Relaxed structures from a DFT study of NH2 adsorbed on Ru(0001) precovered with 1.9 acac per nm²

They can include metastable forms and reference structures, such as a clean host or a free molecule. Learned potentials proposed many of the starting structures, and made any amorphous part.

A slab (C15H23NO6Ru100), relaxed in rev-vdW-DF2 with the first 50 atoms held:
145
Lattice="13.5531 0 0 -6.7765 11.7373 0 0 0 22.5" pbc="T T F"
Ru 0 1.565 6
Ru 2.711 1.565 6
Ru 5.421 1.565 6
Ru 8.132 1.565 6
Ru 10.842 1.565 6
Ru -1.355 3.912 6
Ru 1.355 3.912 6
Ru 4.066 3.912 6
Ru 6.777 3.912 6
Ru 9.487 3.912 6
Ru -2.711 6.26 6
Ru 0 6.26 6
Ru 2.711 6.26 6
Ru 5.421 6.26 6
Ru 8.132 6.26 6
Ru -4.066 8.607 6
Ru -1.355 8.607 6
Ru 1.355 8.607 6
Ru 4.066 8.607 6
Ru 6.776 8.607 6
Ru -5.421 10.955 6
Ru -2.711 10.955 6
Ru 0 10.955 6
Ru 2.711 10.955 6
Ru 5.421 10.955 6
Ru 1.355 0.782 8.138
Ru 4.066 0.782 8.138
Ru 6.777 0.782 8.138
Ru 9.487 0.782 8.138
Ru 12.198 0.782 8.138
Ru 0 3.13 8.138
Ru 2.711 3.13 8.138
Ru 5.421 3.13 8.138
Ru 8.132 3.13 8.138
Ru 10.843 3.13 8.138
Ru -1.355 5.477 8.138
Ru 1.355 5.477 8.138
Ru 4.066 5.477 8.138
Ru 6.777 5.477 8.138
Ru 9.487 5.477 8.138
Ru -2.711 7.825 8.138
Ru 0 7.825 8.138
Ru 2.711 7.825 8.138
Ru 5.421 7.825 8.138
Ru 8.132 7.825 8.138
Ru -4.066 10.172 8.138
Ru -1.355 10.172 8.138
Ru 1.355 10.172 8.138
Ru 4.066 10.172 8.138
Ru 6.777 10.172 8.138
Ru 5.425 1.558 10.247
Ru 10.845 1.57 10.242
Ru 8.129 6.262 10.244
Ru 0.014 1.558 10.281
Ru 2.725 1.574 10.278
Ru 8.136 1.566 10.259
Ru -1.35 3.92 10.268
Ru 1.359 3.905 10.276
Ru 4.063 3.878 10.261
Ru 6.776 3.904 10.26
Ru 9.486 3.914 10.258
Ru -2.716 6.267 10.266
Ru -0.003 6.256 10.275
Ru 2.708 6.262 10.267
Ru 5.424 6.263 10.263
Ru -4.066 8.585 10.282
Ru -1.36 8.604 10.284
Ru 1.352 8.608 10.275
Ru 4.07 8.61 10.278
Ru 6.781 8.615 10.29
Ru -2.724 10.947 10.283
Ru 0.005 10.946 10.267
Ru -5.42 10.957 10.297
Ru 2.714 10.957 10.264
Ru 5.417 10.96 10.275
Ru 6.79 0.777 12.303
Ru 8.131 3.132 12.319
Ru 10.839 3.131 12.3
Ru -0.05 3.174 12.319
Ru 4.045 5.389 12.291
Ru 1.31 5.492 12.316
Ru 6.792 5.458 12.301
Ru 0.057 7.837 12.321
Ru -1.288 10.199 12.322
Ru 4.14 0.725 12.399
Ru 1.399 0.814 12.36
Ru 9.474 0.848 12.402
Ru 12.209 0.859 12.389
Ru 5.49 3.098 12.407
Ru 9.447 5.436 12.404
Ru -1.343 5.504 12.366
Ru 5.378 7.737 12.384
Ru 2.741 7.762 12.379
Ru 8.06 7.786 12.402
Ru -4.06 10.105 12.358
Ru 1.375 10.15 12.367
Ru 4.076 10.155 12.409
Ru 6.726 10.198 12.361
Ru 2.633 3.17 12.49
Ru -2.638 7.869 12.471
N 4.048 7.671 14.037
O 2.244 1.831 14.09
O 3.574 4.301 14.082
O -2.143 6.514 14.07
O -3.589 8.891 14.099
O 2.66 10.35 14.072
O 5.412 10.416 14.096
C 12.091 0.045 14.368
C 10.753 0.635 14.44
C 3.486 1.249 14.371
C 4.729 3.576 14.372
C -3.338 5.87 14.373
C 8.999 6.662 14.446
C 8.836 8.114 14.376
C 2.688 11.706 14.371
C 4.654 2.13 14.453
H 3.988 6.843 14.636
H 4.039 8.519 14.618
H 7.413 0.027 15.027
H 10.729 1.597 14.96
H 5.499 1.674 14.976
H 11.191 4.07 15.041
H 5.872 5.305 14.987
H 8.18 6.161 14.972
H 0.548 0.245 15.14
H 7.638 9.745 15.14
H -4.111 11.145 15.149
C 3.408 0.166 15.423
C 8.402 0.379 15.366
C 13.076 0.522 15.412
C 5.632 4.292 15.354
C 10.389 4.749 15.373
C 7.931 8.726 15.421
H 8.373 1.472 15.478
H -0.51 1.616 15.512
H 6.574 3.741 15.491
H 9.458 4.176 15.484
H 7.01 8.136 15.53
H -2.401 11.393 15.532
H 5.122 4.385 16.331
H 1.836 11.657 16.348
H 12.829 0.066 16.389
H 3.124 0.611 16.395
H -2.876 5.168 16.355
H 8.457 8.758 16.393

A slab (C15H23NO6Ru100), relaxed in rev-vdW-DF2 with the first 50 atoms held:
145
Lattice="13.5531 0 0 -6.7765 11.7373 0 0 0 22.5" pbc="T T F"
Ru 0 1.565 6
Ru 2.711 1.565 6
Ru 5.421 1.565 6
Ru 8.132 1.565 6
Ru 10.842 1.565 6
Ru -1.355 3.912 6
Ru 1.355 3.912 6
Ru 4.066 3.912 6
Ru 6.777 3.912 6
Ru 9.487 3.912 6
Ru -2.711 6.26 6
Ru 0 6.26 6
Ru 2.711 6.26 6
Ru 5.421 6.26 6
Ru 8.132 6.26 6
Ru -4.066 8.607 6
Ru -1.355 8.607 6
Ru 1.355 8.607 6
Ru 4.066 8.607 6
Ru 6.776 8.607 6
Ru -5.421 10.955 6
Ru -2.711 10.955 6
Ru 0 10.955 6
Ru 2.711 10.955 6
Ru 5.421 10.955 6
Ru 1.355 0.782 8.138
Ru 4.066 0.782 8.138
Ru 6.777 0.782 8.138
Ru 9.487 0.782 8.138
Ru 12.198 0.782 8.138
Ru 0 3.13 8.138
Ru 2.711 3.13 8.138
Ru 5.421 3.13 8.138
Ru 8.132 3.13 8.138
Ru 10.843 3.13 8.138
Ru -1.355 5.477 8.138
Ru 1.355 5.477 8.138
Ru 4.066 5.477 8.138
Ru 6.777 5.477 8.138
Ru 9.487 5.477 8.138
Ru -2.711 7.825 8.138
Ru 0 7.825 8.138
Ru 2.711 7.825 8.138
Ru 5.421 7.825 8.138
Ru 8.132 7.825 8.138
Ru -4.066 10.172 8.138
Ru -1.355 10.172 8.138
Ru 1.355 10.172 8.138
Ru 4.066 10.172 8.138
Ru 6.777 10.172 8.138
Ru 2.707 1.563 10.246
Ru 10.842 1.571 10.241
Ru 8.135 6.263 10.24
Ru 0.003 1.568 10.263
Ru 5.411 1.571 10.274
Ru 8.127 1.555 10.278
Ru -1.341 3.921 10.271
Ru 1.36 3.912 10.268
Ru 4.066 3.881 10.261
Ru 6.778 3.899 10.268
Ru 9.495 3.916 10.26
Ru -2.707 6.269 10.267
Ru 0.003 6.258 10.282
Ru 2.708 6.263 10.273
Ru 5.421 6.26 10.264
Ru -4.058 8.592 10.28
Ru -1.351 8.6 10.292
Ru 1.363 8.612 10.286
Ru 4.071 8.61 10.278
Ru 6.792 8.612 10.281
Ru -5.416 10.945 10.274
Ru -2.709 10.949 10.283
Ru 0.015 10.958 10.289
Ru 2.718 10.958 10.269
Ru 5.42 10.959 10.268
Ru 1.36 0.759 12.308
Ru 0.002 3.146 12.324
Ru 10.856 3.133 12.303
Ru 8.182 3.158 12.311
Ru 4.085 5.383 12.299
Ru 1.33 5.474 12.323
Ru 6.815 5.477 12.296
Ru 0.083 7.841 12.332
Ru -1.279 10.171 12.321
Ru 6.73 10.181 12.345
Ru 4.024 0.748 12.383
Ru 6.745 0.829 12.352
Ru 12.216 0.847 12.387
Ru 9.482 0.858 12.399
Ru 2.645 3.098 12.409
Ru 9.464 5.444 12.401
Ru -1.328 5.504 12.367
Ru 2.767 7.739 12.398
Ru 5.403 7.755 12.368
Ru 8.085 7.795 12.404
Ru -4.051 10.14 12.366
Ru 1.381 10.164 12.386
Ru 4.093 10.155 12.409
Ru 5.508 3.149 12.489
Ru -2.621 7.868 12.467
N 4.112 7.67 14.039
O 5.921 1.82 14.107
O 4.56 4.275 14.084
O -2.134 6.522 14.073
O -3.552 8.92 14.088
O 2.716 10.383 14.067
O 5.47 10.389 14.1
C 9.555 0.004 14.371
C 12.181 0.016 14.364
C 10.867 0.638 14.436
C 4.684 1.221 14.365
C 3.412 3.534 14.378
C -3.338 5.889 14.37
C 9.01 6.699 14.444
C -4.683 8.153 14.376
C 3.513 2.087 14.469
H 4.141 6.843 14.643
H 4.097 8.519 14.618
H 0.683 0.246 14.996
H 2.67 1.62 14.986
H 10.858 1.601 14.954
H 11.161 4.072 15.034
H 2.231 5.244 14.992
H 8.182 6.21 14.967
H -1.302 11.032 14.975
H 7.559 0.032 15.17
H 7.785 9.83 15.173
C 4.764 0.059 15.333
C 8.552 0.421 15.421
C 13.223 0.498 15.351
C 2.497 4.237 15.356
C 10.372 4.765 15.37
C 7.992 8.785 15.431
H -2.992 11.309 15.44
H 8.482 1.515 15.494
H -0.39 1.589 15.473
H 1.565 3.674 15.497
H 9.432 4.208 15.485
H 7.031 8.259 15.513
H 13.067 0.015 16.333
H 5.105 0.413 16.323
H 3.005 4.341 16.334
H 8.855 0.011 16.402
H -2.884 5.178 16.351
H -5.044 8.752 16.408

A slab (C15H23NO6Ru100), relaxed in rev-vdW-DF2 with the first 50 atoms held:
145
Lattice="13.5531 0 0 -6.7765 11.7373 0 0 0 22.5" pbc="T T F"
Ru 0 1.565 6
Ru 2.711 1.565 6
Ru 5.421 1.565 6
Ru 8.132 1.565 6
Ru 10.842 1.565 6
Ru -1.355 3.912 6
Ru 1.355 3.912 6
Ru 4.066 3.912 6
Ru 6.777 3.912 6
Ru 9.487 3.912 6
Ru -2.711 6.26 6
Ru 0 6.26 6
Ru 2.711 6.26 6
Ru 5.421 6.26 6
Ru 8.132 6.26 6
Ru -4.066 8.607 6
Ru -1.355 8.607 6
Ru 1.355 8.607 6
Ru 4.066 8.607 6
Ru 6.776 8.607 6
Ru -5.421 10.955 6
Ru -2.711 10.955 6
Ru 0 10.955 6
Ru 2.711 10.955 6
Ru 5.421 10.955 6
Ru 1.355 0.782 8.138
Ru 4.066 0.782 8.138
Ru 6.777 0.782 8.138
Ru 9.487 0.782 8.138
Ru 12.198 0.782 8.138
Ru 0 3.13 8.138
Ru 2.711 3.13 8.138
Ru 5.421 3.13 8.138
Ru 8.132 3.13 8.138
Ru 10.843 3.13 8.138
Ru -1.355 5.477 8.138
Ru 1.355 5.477 8.138
Ru 4.066 5.477 8.138
Ru 6.777 5.477 8.138
Ru 9.487 5.477 8.138
Ru -2.711 7.825 8.138
Ru 0 7.825 8.138
Ru 2.711 7.825 8.138
Ru 5.421 7.825 8.138
Ru 8.132 7.825 8.138
Ru -4.066 10.172 8.138
Ru -1.355 10.172 8.138
Ru 1.355 10.172 8.138
Ru 4.066 10.172 8.138
Ru 6.777 10.172 8.138
Ru 10.842 1.573 10.246
Ru -0.003 1.566 10.259
Ru 2.709 1.561 10.251
Ru 5.412 1.573 10.274
Ru 8.122 1.553 10.279
Ru -1.348 3.915 10.265
Ru 1.357 3.911 10.267
Ru 4.068 3.876 10.261
Ru 6.777 3.906 10.274
Ru 9.491 3.916 10.265
Ru -2.705 6.261 10.273
Ru 0 6.261 10.283
Ru 2.701 6.257 10.268
Ru 5.43 6.253 10.263
Ru 8.136 6.259 10.277
Ru -4.058 8.603 10.288
Ru -1.353 8.601 10.295
Ru 1.358 8.612 10.3
Ru 4.067 8.606 10.275
Ru 6.786 8.607 10.287
Ru -5.42 10.938 10.266
Ru -2.704 10.944 10.268
Ru 0.004 10.954 10.286
Ru 2.712 10.955 10.267
Ru 5.424 10.954 10.263
Ru 1.351 0.764 12.305
Ru 0.012 3.106 12.315
Ru 8.174 3.13 12.308
Ru 10.851 3.123 12.306
Ru 4.086 5.377 12.295
Ru 1.357 5.453 12.31
Ru 6.801 5.469 12.305
Ru 9.485 5.458 12.347
Ru -4.084 10.213 12.321
Ru -1.333 10.186 12.324
Ru 4.008 0.725 12.399
Ru 6.734 0.816 12.358
Ru 9.48 0.849 12.394
Ru 12.214 0.835 12.395
Ru 2.64 3.095 12.414
Ru -1.326 5.449 12.351
Ru 2.783 7.745 12.374
Ru 0.055 7.844 12.382
Ru 5.381 7.761 12.356
Ru 8.102 7.84 12.372
Ru -2.703 7.855 12.388
Ru 1.393 10.196 12.37
Ru 4.075 10.151 12.406
Ru 6.746 10.173 12.352
Ru 5.509 3.16 12.498
N 4.102 7.668 14.041
O 5.905 1.823 14.105
O 4.558 4.29 14.091
O 5.477 10.349 14.089
O 2.716 10.384 14.086
H 0.685 7.761 14.225
H 7.482 7.76 14.221
C 9.579 0.01 14.371
C 10.906 0.62 14.443
C 4.665 1.234 14.372
C 3.406 3.554 14.377
O -1.279 5.65 14.417
O 9.447 5.656 14.409
C 5.43 11.71 14.371
C 3.496 2.108 14.47
C -1.412 6.945 14.529
C -3.974 6.952 14.523
H 4.144 6.84 14.642
C -2.691 7.619 14.576
H 4.101 8.518 14.62
H 0.704 0.078 15.021
H 2.649 1.647 14.985
H 10.916 1.585 14.958
H 2.237 5.275 14.964
C -0.196 7.713 14.973
C 8.364 7.721 14.966
H -2.689 8.622 15.011
H -1.313 11.077 15.035
H 7.578 0.105 15.153
C 2.483 4.267 15.341
H -4.971 8.75 15.276
H -0.411 8.737 15.297
C 4.753 0.109 15.382
C 13.262 0.407 15.364
C 8.583 0.456 15.416
H -0.286 1.5 15.479
H 8.551 1.551 15.498
H 1.54 3.718 15.468
H -3.007 11.373 15.517
H 0.294 7.141 15.78
H 7.877 7.156 15.779
H 2.976 4.373 16.326
H 6.286 11.68 16.348
H 8.864 0.029 16.397
H 5.105 0.497 16.356

A slab (C15H21O6Ru100), relaxed in rev-vdW-DF2 with the first 50 atoms held:
142
Lattice="13.5531 0 0 -6.7765 11.7373 0 0 0 22.5" pbc="T T F"
Ru 0 1.565 6
Ru 2.711 1.565 6
Ru 5.421 1.565 6
Ru 8.132 1.565 6
Ru 10.842 1.565 6
Ru -1.355 3.912 6
Ru 1.355 3.912 6
Ru 4.066 3.912 6
Ru 6.777 3.912 6
Ru 9.487 3.912 6
Ru -2.711 6.26 6
Ru 0 6.26 6
Ru 2.711 6.26 6
Ru 5.421 6.26 6
Ru 8.132 6.26 6
Ru -4.066 8.607 6
Ru -1.355 8.607 6
Ru 1.355 8.607 6
Ru 4.066 8.607 6
Ru 6.776 8.607 6
Ru -5.421 10.955 6
Ru -2.711 10.955 6
Ru 0 10.955 6
Ru 2.711 10.955 6
Ru 5.421 10.955 6
Ru 1.355 0.782 8.138
Ru 4.066 0.782 8.138
Ru 6.777 0.782 8.138
Ru 9.487 0.782 8.138
Ru 12.198 0.782 8.138
Ru 0 3.13 8.138
Ru 2.711 3.13 8.138
Ru 5.421 3.13 8.138
Ru 8.132 3.13 8.138
Ru 10.843 3.13 8.138
Ru -1.355 5.477 8.138
Ru 1.355 5.477 8.138
Ru 4.066 5.477 8.138
Ru 6.777 5.477 8.138
Ru 9.487 5.477 8.138
Ru -2.711 7.825 8.138
Ru 0 7.825 8.138
Ru 2.711 7.825 8.138
Ru 5.421 7.825 8.138
Ru 8.132 7.825 8.138
Ru -4.066 10.172 8.138
Ru -1.355 10.172 8.138
Ru 1.355 10.172 8.138
Ru 4.066 10.172 8.138
Ru 6.777 10.172 8.138
Ru 5.422 1.562 10.246
Ru 10.843 1.565 10.247
Ru 8.13 6.262 10.246
Ru 0.011 1.558 10.281
Ru 2.726 1.577 10.274
Ru 8.136 1.566 10.259
Ru -1.349 3.921 10.267
Ru 1.359 3.907 10.276
Ru 4.062 3.899 10.268
Ru 6.775 3.907 10.259
Ru 9.484 3.916 10.258
Ru -2.716 6.269 10.266
Ru -0.004 6.255 10.275
Ru 2.717 6.259 10.276
Ru 5.413 6.26 10.268
Ru -4.063 8.588 10.275
Ru -1.36 8.605 10.276
Ru 1.355 8.613 10.277
Ru 4.07 8.613 10.277
Ru 6.779 8.621 10.281
Ru -2.723 10.949 10.28
Ru 0.004 10.946 10.268
Ru -5.421 10.955 10.298
Ru 2.722 10.957 10.267
Ru 5.405 10.96 10.277
Ru 6.783 0.786 12.302
Ru 8.136 3.128 12.319
Ru 10.838 3.13 12.302
Ru -0.057 3.167 12.32
Ru 1.32 5.502 12.316
Ru 6.782 5.469 12.303
Ru 0.047 7.84 12.318
Ru 2.71 7.781 12.317
Ru 5.42 7.752 12.321
Ru -1.289 10.203 12.32
Ru 4.137 0.727 12.399
Ru 1.407 0.821 12.357
Ru 9.471 0.846 12.412
Ru 12.208 0.862 12.396
Ru 5.485 3.111 12.408
Ru 9.445 5.437 12.405
Ru -1.346 5.505 12.363
Ru 4.037 5.471 12.364
Ru 8.057 7.793 12.398
Ru -4.055 10.108 12.357
Ru 1.376 10.151 12.365
Ru 6.719 10.194 12.356
Ru 2.631 3.171 12.481
Ru -2.633 7.868 12.474
Ru 4.077 10.084 12.474
O 2.239 1.831 14.09
O 3.561 4.277 14.068
O -2.139 6.514 14.071
O -3.589 8.886 14.092
O 2.651 10.328 14.067
O 5.431 10.408 14.094
C 12.094 0.036 14.372
C 10.75 0.612 14.447
C 3.478 1.244 14.37
C 4.649 2.118 14.445
C 4.717 3.566 14.374
C -3.333 5.87 14.375
C 9.002 6.658 14.445
C 8.836 8.109 14.372
C 2.687 11.682 14.377
H 7.412 -0.001 15.032
H 10.72 1.57 14.973
H 5.493 1.664 14.971
H 11.188 4.061 15.03
H 5.792 5.314 15.032
H 8.184 6.156 14.97
H 0.548 0.255 15.143
H 7.653 9.745 15.143
H -4.122 11.14 15.148
C 3.397 0.161 15.423
C 8.4 0.348 15.374
C 13.073 0.515 15.42
C 5.599 4.283 15.372
C 10.394 4.745 15.371
C 7.934 8.723 15.419
H 8.373 1.44 15.495
H -0.527 1.608 15.528
H 6.558 3.76 15.491
H 9.459 4.18 15.488
H 7.007 8.143 15.525
H -2.413 11.389 15.535
H 12.833 0.046 16.392
H 3.111 0.609 16.393
H 5.09 4.333 16.352
H -2.86 5.159 16.351
H 8.459 8.745 16.392
H 1.835 11.618 16.353
